Relaxed surfaces of Ir3Si (I4/mcm)

Miller indices refer to the conventional cell with roughly a = 5.2 Å, c = 8.0 Å. A slab's termination, or an adsorbate's site, needn't be the most stable one. Unless it was free, the lattice is the bulk crystal's, which may come from another functional.

A (101) slab with H2O added as an adsorbate (H2Ir12OSi4), relaxed in RPBE with the first 8 atoms held:
19
Lattice="5.2997 0 0 -2.6498 4.8265 0 0 0 21.5473" pbc="T T F"
Ir 4.336 1.003 6.048
Si 0.17 3.121 6.159
Ir 2.601 3.07 6.286
Ir 1.64 0.446 6.425
Ir 0.97 4.374 8.168
Ir 0.044 1.745 8.394
Si 2.573 1.713 8.356
Ir -1.67 3.927 8.71
Ir 1.67 2.821 10.338
Si 0.092 0.213 10.687
Ir 2.628 0.193 10.655
Ir -0.967 2.365 10.885
Ir 1.003 1.495 12.63
Ir 2.73 3.702 12.748
Si -0.126 3.669 12.843
Ir 3.613 0.964 13.045
H -0.487 1.236 15.421
O 3.836 1.205 15.439
H 3.57 2.144 15.469

A (101) slab with NH3 added as an adsorbate (H3Ir12NSi4), relaxed in RPBE with the first 8 atoms held:
20
Lattice="5.2997 0 0 -2.6498 4.8265 0 0 0 21.5473" pbc="T T F"
Ir 4.336 1.003 6.048
Si 0.17 3.121 6.159
Ir 2.601 3.07 6.286
Ir 1.64 0.446 6.425
Ir 0.97 4.374 8.168
Ir 0.044 1.745 8.394
Si 2.573 1.713 8.356
Ir -1.67 3.927 8.71
Ir 1.672 2.817 10.344
Ir 2.634 0.2 10.647
Si 0.098 0.206 10.699
Ir -0.954 2.357 10.884
Ir 1.002 1.503 12.641
Si -0.109 3.687 12.823
Ir 2.749 3.706 12.756
Ir 3.625 0.984 13.075
N 3.626 1.028 15.279
H 2.673 0.91 15.628
H 3.978 1.94 15.577
H 4.228 0.296 15.662
